Relaxed structures: Imm2 Cu2SnTe3(010) on Pbcn Mo2C(101)

5 cells of Cu2SnTe3(010) on 3 of Mo2C(101), with [001] along [010]; the film is strained by +0.1% and −3.0% in the plane and +1.1% along its normal. The learned potential PET-MAD placed the film on the substrate, for up to three pairs of terminations. DFT then relaxed up to 6 Å on each side of the interface, with the rest of the substrate held and the rest of the film rigid, and the same atoms of each slab alone.

The interface (42 C, 20 Cu, 84 Mo, 10 Sn and 30 Te atoms), relaxed in r2SCAN+rVV10:
186
Lattice="6.0462 0 0 0 21.0861 0 0 0 38.4" pbc="T T F"
C 3.876 1.522 7.211
C 3.876 8.551 7.211
C 3.876 15.579 7.211
Mo 2.272 2.809 7.356
Mo 5.369 2.997 7.431
Mo 2.272 9.838 7.356
Mo 5.369 10.025 7.431
Mo 2.272 16.866 7.356
Mo 5.369 17.054 7.431
C 5.333 5.011 7.485
C 5.333 12.04 7.485
C 5.333 19.069 7.485
Mo 5.183 0.011 7.874
Mo 5.183 7.04 7.874
Mo 5.183 14.068 7.874
Mo 2.405 0.204 7.996
Mo 2.405 7.233 7.996
Mo 2.405 14.262 7.996
Mo 3.733 4.959 8.897
Mo 3.733 11.988 8.897
Mo 3.733 19.017 8.897
Mo 0.727 4.918 9.013
Mo 0.727 11.947 9.013
Mo 0.727 18.975 9.013
C 2.268 3.468 9.229
C 0.727 6.984 9.232
C 2.268 10.497 9.229
C 0.727 14.012 9.232
C 2.268 17.525 9.229
C 0.727 21.041 9.232
Mo 0.693 2.04 9.469
Mo 3.794 1.981 9.505
Mo 3.794 9.009 9.505
Mo 0.693 9.069 9.469
Mo 3.794 16.038 9.505
Mo 0.693 16.097 9.469
Mo 2.279 6.823 10.688
Mo 5.286 6.833 10.725
Mo 2.279 13.852 10.688
Mo 5.286 13.861 10.725
Mo 2.279 20.881 10.688
Mo 5.286 20.89 10.725
C 5.296 1.877 11.002
C 3.767 5.369 10.955
C 5.296 8.906 11.002
C 3.767 12.397 10.955
C 5.296 15.934 11.002
C 3.767 19.426 10.955
Mo 5.318 3.964 11.25
Mo 5.318 10.993 11.25
Mo 5.318 18.022 11.25
Mo 2.281 3.92 11.277
Mo 2.281 10.949 11.277
Mo 2.281 17.977 11.277
Mo 3.76 1.744 12.426
Mo 3.76 8.772 12.426
Mo 3.76 15.801 12.426
Mo 0.737 1.71 12.463
Mo 0.737 8.739 12.463
Mo 0.737 15.768 12.463
C 2.284 0.278 12.724
C 0.74 3.792 12.724
C 2.284 7.306 12.724
C 0.74 10.821 12.724
C 2.284 14.335 12.724
C 0.74 17.849 12.724
Mo 3.76 5.84 13.021
Mo 0.737 5.874 12.984
Mo 0.737 12.902 12.984
Mo 3.76 12.869 13.021
Mo 0.737 19.931 12.984
Mo 3.76 19.898 13.021
Mo 5.315 3.619 14.198
Mo 2.288 3.676 14.164
Mo 2.287 10.705 14.172
Mo 5.316 10.654 14.21
Mo 5.319 17.68 14.211
Mo 2.291 17.75 14.174
C 3.764 2.2 14.497
C 5.296 5.703 14.46
C 3.767 9.239 14.498
C 5.297 12.738 14.466
C 3.766 16.275 14.509
C 5.294 19.77 14.464
Mo 5.318 0.763 14.708
Mo 5.3 7.775 14.698
Mo 5.307 14.82 14.69
Mo 2.282 0.731 14.783
Mo 2.298 7.774 14.78
Mo 2.266 14.838 14.762
Mo 3.763 5.569 15.922
Mo 3.77 12.626 15.941
Mo 3.787 19.672 15.926
Mo 0.693 5.533 15.987
Mo 0.694 12.594 15.987
Mo 0.702 19.616 15.966
C 0.74 0.608 16.241
C 2.251 4.114 16.24
C 0.724 7.644 16.188
C 2.257 11.168 16.227
C 0.711 14.694 16.201
C 2.24 18.212 16.225
Mo 0.692 2.683 16.408
Mo 0.685 9.728 16.405
Mo 0.685 16.772 16.44
Mo 3.729 2.631 16.513
Mo 3.755 9.689 16.542
Mo 3.702 16.737 16.556
Mo 2.399 14.48 17.462
Mo 2.354 0.374 17.567
Mo 5.219 0.531 17.61
Mo 2.302 7.406 17.552
Mo 5.218 7.536 17.581
Mo 5.201 14.565 17.599
C 5.337 2.542 17.963
Mo 5.328 4.598 18.017
C 5.394 9.564 17.998
C 5.272 16.57 17.992
C 3.813 6.05 18.081
Mo 5.379 11.625 18.085
C 3.826 13.049 18.134
Mo 5.328 18.615 18.082
Mo 2.36 4.648 18.177
Mo 2.298 11.716 18.162
Mo 2.341 18.799 18.162
C 3.885 20.109 18.196
Te 2.657 9.392 19.435
Te 2.477 2.254 19.558
Te 0.696 6.353 19.638
Te 0.83 13.674 19.615
Cu 0.606 20.704 19.615
Cu 5.92 2.305 19.832
Cu 5.376 9.138 19.913
Cu 5.215 16.278 19.882
Te 0.994 18.181 20.352
Cu 0.828 11.082 20.501
Sn 3.336 5.757 21.777
Sn 3.295 14.074 21.86
Sn 3.635 18.519 21.914
Te 5.477 3.698 22.121
Te 5.571 20.796 22.125
Sn 3.523 1.666 22.265
Te 4.962 8.154 22.304
Sn 2.899 10.312 22.334
Te 5.29 11.936 22.389
Te 5.197 16.113 22.465
Cu 0.504 7.795 24.327
Cu 0.628 3.748 24.435
Te 2.112 5.818 24.412
Te 2.122 18.463 24.428
Cu 0.621 12.12 24.53
Te 2.094 14.147 24.485
Cu 0.755 16.319 24.549
Cu 0.658 20.54 24.466
Te 1.985 1.617 24.623
Te 1.815 9.919 24.826
Te 5.007 3.67 26.393
Te 5.007 7.887 26.393
Te 5.007 12.104 26.393
Te 5.007 16.322 26.393
Te 5.007 20.539 26.393
Cu 3.614 1.563 26.512
Cu 3.614 5.78 26.512
Cu 3.614 9.997 26.512
Cu 3.614 14.214 26.512
Cu 3.614 18.432 26.512
Te 2.288 1.562 28.704
Te 2.288 5.78 28.704
Te 2.288 9.997 28.704
Te 2.288 14.214 28.704
Te 2.288 18.431 28.704
Sn 0.4 3.669 28.784
Sn 0.4 7.887 28.784
Sn 0.4 12.104 28.784
Sn 0.4 16.321 28.784
Sn 0.4 20.538 28.784
Cu 4.077 1.564 30.465
Cu 4.077 5.781 30.465
Cu 4.077 9.998 30.465
Cu 4.077 14.216 30.465
Cu 4.077 18.433 30.465
Te 5.198 3.67 31.226
Te 5.198 7.888 31.226
Te 5.198 12.105 31.226
Te 5.198 16.322 31.226
Te 5.198 20.539 31.226

The strained slab of Imm2 Cu2SnTe3(010) alone (20 Cu, 10 Sn and 30 Te atoms), relaxed in r2SCAN+rVV10:
60
Lattice="6.0462 0 0 0 21.0861 0 0 0 25.6" pbc="T T F"
Te 2.1 1.526 7.069
Te 2.101 5.744 7.069
Te 2.101 9.961 7.069
Te 2.101 14.178 7.069
Te 2.1 18.395 7.069
Cu 0.998 3.635 7.845
Cu 0.999 7.852 7.845
Cu 0.998 12.07 7.845
Cu 0.998 16.287 7.845
Cu 0.998 20.504 7.845
Sn 3.379 1.527 9.495
Sn 3.379 5.744 9.495
Sn 3.379 9.961 9.495
Sn 3.379 14.179 9.495
Sn 3.379 18.396 9.495
Te 5.268 3.635 9.601
Te 5.269 7.853 9.601
Te 5.268 12.07 9.601
Te 5.268 16.287 9.601
Te 5.268 20.504 9.601
Cu 0.548 3.629 11.787
Cu 0.548 7.846 11.786
Cu 0.548 12.063 11.787
Cu 0.548 16.281 11.787
Cu 0.548 20.498 11.787
Te 1.939 1.52 11.876
Te 1.939 5.738 11.876
Te 1.939 9.955 11.876
Te 1.939 14.172 11.876
Te 1.939 18.389 11.876
Te 4.952 3.622 13.728
Te 4.952 7.839 13.728
Te 4.952 12.056 13.728
Te 4.952 16.273 13.728
Te 4.952 20.491 13.728
Cu 3.558 1.514 13.846
Cu 3.558 5.732 13.846
Cu 3.558 9.949 13.846
Cu 3.558 14.166 13.846
Cu 3.558 18.384 13.846
Te 2.232 1.514 16.039
Te 2.232 5.731 16.039
Te 2.232 9.949 16.039
Te 2.232 14.166 16.039
Te 2.232 18.383 16.039
Sn 0.344 3.621 16.118
Sn 0.344 7.838 16.118
Sn 0.344 12.056 16.118
Sn 0.344 16.273 16.118
Sn 0.344 20.49 16.118
Cu 4.021 1.516 17.799
Cu 4.021 5.733 17.799
Cu 4.021 9.95 17.799
Cu 4.021 14.168 17.799
Cu 4.021 18.385 17.799
Te 5.143 3.622 18.561
Te 5.143 7.839 18.561
Te 5.143 12.057 18.561
Te 5.143 16.274 18.561
Te 5.143 20.491 18.561

The interface (42 C, 20 Cu, 84 Mo, 10 Sn and 30 Te atoms), relaxed in r2SCAN+rVV10:
186
Lattice="6.0462 0 0 0 21.0861 0 0 0 38.4" pbc="T T F"
C 3.904 1.471 7.187
C 3.904 8.5 7.187
C 3.904 15.529 7.187
Mo 5.316 2.897 7.358
C 5.364 4.933 7.396
Mo 5.316 9.925 7.358
C 5.364 11.961 7.396
Mo 5.316 16.954 7.358
C 5.364 18.99 7.396
Mo 5.28 6.962 7.731
Mo 5.28 13.991 7.731
Mo 5.28 21.02 7.731
Mo 2.482 0.191 7.873
Mo 2.482 7.22 7.873
Mo 2.482 14.249 7.873
Mo 3.721 4.948 8.797
Mo 3.721 11.977 8.797
Mo 3.721 19.006 8.797
Mo 0.752 4.888 8.923
Mo 0.752 11.917 8.923
Mo 0.752 18.946 8.923
C 2.249 3.489 8.997
C 2.249 10.518 8.997
C 2.249 17.546 8.997
C 0.76 6.982 9.088
C 0.76 14.011 9.088
C 0.76 21.039 9.088
Mo 0.732 2.062 9.306
Mo 3.739 2.062 9.303
Mo 0.732 9.091 9.306
Mo 3.739 9.091 9.303
Mo 0.732 16.119 9.306
Mo 3.739 16.119 9.303
Mo 2.274 6.817 10.54
Mo 2.274 13.846 10.54
Mo 2.274 20.875 10.54
Mo 5.285 6.837 10.572
Mo 5.285 13.866 10.572
Mo 5.285 20.895 10.572
C 5.289 1.879 10.809
C 3.777 5.366 10.822
C 5.289 8.908 10.809
C 3.777 12.395 10.822
C 5.289 15.937 10.809
C 3.777 19.423 10.822
Mo 2.293 3.913 11.148
Mo 5.344 3.959 11.075
Mo 2.293 10.941 11.148
Mo 5.344 10.988 11.075
Mo 2.293 17.97 11.148
Mo 5.344 18.017 11.075
Mo 0.737 1.71 12.309
Mo 3.76 1.744 12.272
Mo 0.737 8.739 12.309
Mo 3.76 8.772 12.272
Mo 0.737 15.768 12.309
Mo 3.76 15.801 12.272
C 2.284 0.278 12.569
C 0.74 3.792 12.569
C 2.284 7.306 12.569
C 0.74 10.821 12.569
C 2.284 14.335 12.569
C 0.74 17.849 12.569
Mo 0.737 5.874 12.83
Mo 0.737 12.902 12.83
Mo 0.737 19.931 12.83
Mo 3.76 5.84 12.867
Mo 3.76 12.869 12.867
Mo 3.76 19.898 12.867
Mo 2.273 3.656 14.028
Mo 2.297 10.7 14.005
Mo 2.277 17.702 14.036
Mo 5.31 3.613 14.07
Mo 5.327 10.65 14.053
Mo 5.311 17.688 14.062
C 3.755 2.187 14.308
C 5.285 5.715 14.312
C 3.769 9.219 14.264
C 5.314 12.746 14.305
C 3.779 16.254 14.301
C 5.291 19.769 14.339
Mo 2.259 0.75 14.621
Mo 5.309 0.76 14.595
Mo 2.288 7.761 14.639
Mo 5.327 7.806 14.59
Mo 2.29 14.805 14.633
Mo 5.328 14.826 14.59
Mo 0.69 5.561 15.783
Mo 3.736 5.6 15.754
Mo 0.708 12.591 15.813
Mo 3.805 12.623 15.772
Mo 0.708 19.613 15.828
Mo 3.741 19.664 15.81
C 2.255 11.191 16.032
C 0.747 0.645 16.102
C 2.204 4.144 16.072
C 0.798 7.652 16.108
C 0.78 14.66 16.084
C 2.263 18.197 16.091
Mo 3.772 9.729 16.279
Mo 0.682 9.754 16.336
Mo 0.719 16.76 16.303
Mo 3.715 2.657 16.361
Mo 0.586 2.766 16.356
Mo 3.773 16.686 16.365
Mo 2.395 0.474 17.438
Mo 5.194 7.488 17.391
Mo 5.213 14.503 17.439
Mo 5.228 0.517 17.491
Mo 2.415 14.553 17.463
Mo 2.317 7.51 17.59
C 5.316 9.547 17.782
C 3.759 6.041 17.912
C 3.839 13.041 17.95
C 5.268 16.534 17.927
Mo 5.329 18.637 17.873
C 5.187 2.533 17.974
Mo 2.339 4.595 18.038
Mo 5.281 4.586 17.954
Mo 2.345 11.679 18.006
Mo 5.378 11.65 18.054
Mo 2.489 18.475 18.143
C 3.824 20.099 18.074
Mo 3.519 9.532 18.827
Cu 0.971 16.389 18.936
Mo 3.352 2.406 19.002
Mo 3.694 16.57 19.226
Te 0.679 6.308 19.524
Te 0.838 13.511 19.525
Te 0.913 0.967 19.715
Cu 3.074 20.59 19.892
Cu 0.992 3.572 20.075
Cu 1.615 8.544 20.239
Te 0.69 18.767 20.178
Cu 1.905 10.959 20.449
Te 5.5 10.07 20.64
Sn 4.344 1.607 21.877
Sn 4.328 5.501 21.879
Sn 4.345 14.158 21.874
Sn 4.264 17.902 21.982
Te 2.108 16 22.2
Te 2.189 3.567 22.38
Te 2.416 7.672 22.527
Te 2.801 20.33 22.52
Te 2.346 12.152 22.655
Sn 3.981 9.943 22.935
Te 5.604 1.399 24.508
Te 5.498 5.551 24.529
Te 5.483 14.142 24.54
Te 5.614 18.219 24.532
Cu 0.957 20.358 24.52
Cu 0.951 7.562 24.616
Cu 0.984 16.139 24.587
Cu 0.928 3.502 24.653
Cu 0.852 12.09 24.726
Te 5.861 9.805 24.881
Te 2.655 3.498 26.485
Te 2.655 7.715 26.485
Te 2.655 11.932 26.485
Te 2.655 16.149 26.485
Te 2.655 20.367 26.485
Cu 4.048 1.388 26.604
Cu 4.048 5.605 26.604
Cu 4.048 9.822 26.604
Cu 4.048 14.039 26.604
Cu 4.048 18.257 26.604
Te 5.375 1.388 28.797
Te 5.375 5.605 28.797
Te 5.375 9.822 28.797
Te 5.375 14.04 28.797
Te 5.375 18.257 28.797
Sn 1.216 3.498 28.876
Sn 1.216 7.715 28.876
Sn 1.216 11.933 28.876
Sn 1.216 16.15 28.876
Sn 1.216 20.367 28.876
Cu 3.586 1.387 30.557
Cu 3.586 5.604 30.557
Cu 3.586 9.821 30.557
Cu 3.586 14.038 30.557
Cu 3.586 18.255 30.557
Te 2.464 3.497 31.319
Te 2.464 7.715 31.319
Te 2.464 11.932 31.319
Te 2.464 16.149 31.319
Te 2.464 20.366 31.319

The interface (42 C, 20 Cu, 84 Mo, 10 Sn and 30 Te atoms), relaxed in r2SCAN+rVV10:
186
Lattice="6.0462 0 0 0 21.0861 0 0 0 38.4" pbc="T T F"
Mo 3.493 5.167 7.133
Mo 3.493 12.195 7.133
Mo 3.493 19.224 7.133
C 3.801 1.568 7.924
Mo 2.345 3.003 7.938
C 5.335 5.082 7.942
C 3.801 8.597 7.924
Mo 2.345 10.032 7.938
C 5.335 12.111 7.942
C 3.801 15.626 7.924
Mo 2.345 17.06 7.938
C 5.335 19.14 7.942
Mo 5.348 2.973 8.024
Mo 5.348 10.002 8.024
Mo 5.348 17.03 8.024
Mo 2.413 0.102 8.494
Mo 5.185 0.078 8.508
Mo 2.413 7.131 8.494
Mo 5.185 7.107 8.508
Mo 5.185 14.135 8.508
Mo 2.413 14.16 8.494
Mo 0.67 4.881 9.522
Mo 0.67 11.909 9.522
Mo 0.67 18.938 9.522
Mo 3.791 4.874 9.608
Mo 3.791 11.903 9.608
Mo 3.791 18.932 9.608
C 0.766 6.957 9.809
C 0.766 13.986 9.809
C 0.766 21.015 9.809
C 2.231 3.448 9.898
C 2.231 10.476 9.898
C 2.231 17.505 9.898
Mo 0.66 2.024 10.077
Mo 0.66 9.053 10.077
Mo 0.66 16.081 10.077
Mo 3.759 1.977 10.161
Mo 3.759 9.006 10.161
Mo 3.759 16.035 10.161
Mo 2.279 6.833 11.297
Mo 5.319 6.814 11.322
Mo 5.319 13.842 11.322
Mo 2.279 13.862 11.297
Mo 2.279 20.891 11.297
Mo 5.319 20.871 11.322
C 5.296 1.864 11.62
C 3.766 5.397 11.635
C 5.296 8.893 11.62
C 3.766 12.426 11.635
C 5.296 15.922 11.62
C 3.766 19.455 11.635
Mo 2.284 3.93 11.917
Mo 5.303 3.953 11.887
Mo 2.284 10.958 11.917
Mo 5.303 10.982 11.887
Mo 2.284 17.987 11.917
Mo 5.303 18.01 11.887
Mo 0.737 1.71 13.093
Mo 3.76 1.744 13.056
Mo 0.737 8.739 13.093
Mo 3.76 8.772 13.056
Mo 0.737 15.768 13.093
Mo 3.76 15.801 13.056
C 2.284 0.278 13.354
C 0.74 3.792 13.354
C 2.284 7.306 13.354
C 0.74 10.821 13.354
C 2.284 14.335 13.354
C 0.74 17.849 13.354
Mo 0.739 5.882 13.615
Mo 0.741 12.91 13.616
Mo 0.735 19.931 13.618
Mo 3.774 5.859 13.662
Mo 3.762 12.879 13.665
Mo 3.752 19.909 13.665
Mo 5.323 3.646 14.829
Mo 2.324 3.683 14.758
Mo 2.326 10.71 14.767
Mo 5.34 10.668 14.839
Mo 2.299 17.732 14.812
Mo 5.325 17.684 14.858
C 3.778 2.204 15.095
C 5.319 5.715 15.131
C 3.777 9.235 15.131
C 5.311 12.75 15.118
C 3.767 16.263 15.116
C 5.292 19.767 15.121
Mo 5.323 0.76 15.332
Mo 5.321 7.807 15.342
Mo 5.333 14.838 15.349
Mo 2.288 0.735 15.405
Mo 2.29 7.766 15.406
Mo 2.26 14.805 15.389
Mo 0.736 5.53 16.63
Mo 3.742 5.554 16.584
Mo 0.736 12.567 16.594
Mo 3.778 12.602 16.606
Mo 0.725 19.559 16.606
Mo 3.729 19.567 16.592
C 0.776 0.571 16.839
C 2.256 4.153 16.789
C 2.266 11.213 16.793
C 0.784 7.629 16.852
C 0.804 14.661 16.88
C 2.241 18.157 16.954
Mo 0.788 2.684 17.122
Mo 3.679 2.651 17.127
Mo 0.767 9.753 17.098
Mo 3.678 16.684 17.143
Mo 0.697 16.774 17.078
Mo 3.648 9.721 17.161
Mo 2.354 0.375 18.229
Mo 5.213 0.549 18.155
Mo 5.25 7.565 18.191
Mo 2.485 14.437 18.185
Mo 5.284 14.613 18.214
Mo 2.373 7.5 18.259
C 5.296 2.532 18.549
C 5.248 9.639 18.476
Mo 5.237 4.571 18.553
C 3.806 6.101 18.648
C 5.333 16.685 18.606
C 3.914 13.039 18.671
Mo 5.29 18.739 18.68
C 3.789 20.116 18.707
Mo 5.486 11.7 18.78
Te 2.266 2.748 19.55
Te 1.875 10.018 19.669
Cu 3.837 16.388 19.851
Cu 4.321 9.29 20.116
Cu 3.025 5.34 20.227
Te 0.632 6.285 20.22
Cu 3.055 12.324 20.242
Te 0.811 13.732 20.3
Cu 2.962 19.44 20.333
Te 0.628 20.622 20.264
Te 2.265 17.302 21.654
Sn 5.624 2.259 21.85
Sn 5.48 11.078 21.938
Sn 5.258 15.568 22.074
Sn 5.061 18.805 22.252
Te 3.579 0.244 22.444
Te 3.663 4.488 22.535
Te 3.643 8.795 22.548
Te 3.645 13.12 22.618
Sn 5.382 6.665 22.738
Te 0.696 2.388 24.543
Te 0.731 10.943 24.532
Cu 2.18 17.25 24.495
Cu 2.185 0.343 24.583
Cu 2.167 4.416 24.612
Te 0.724 15.174 24.577
Te 0.752 19.336 24.604
Cu 2.129 8.896 24.663
Cu 2.1 13.047 24.659
Te 1.015 6.648 24.863
Te 3.864 0.352 26.487
Te 3.864 4.569 26.487
Te 3.864 8.786 26.487
Te 3.864 13.004 26.487
Te 3.864 17.221 26.487
Cu 5.257 2.459 26.606
Cu 5.257 6.676 26.606
Cu 5.257 10.893 26.606
Cu 5.257 15.111 26.606
Cu 5.257 19.328 26.606
Te 0.537 2.459 28.798
Te 0.537 6.677 28.798
Te 0.537 10.894 28.798
Te 0.537 15.111 28.798
Te 0.537 19.328 28.798
Sn 2.425 0.352 28.878
Sn 2.425 4.57 28.878
Sn 2.425 8.787 28.878
Sn 2.425 13.004 28.878
Sn 2.425 17.221 28.878
Cu 4.795 2.458 30.558
Cu 4.795 6.675 30.558
Cu 4.795 10.892 30.558
Cu 4.795 15.11 30.558
Cu 4.795 19.327 30.558
Te 3.673 0.351 31.32
Te 3.673 4.569 31.32
Te 3.673 8.786 31.32
Te 3.673 13.003 31.32
Te 3.673 17.22 31.32
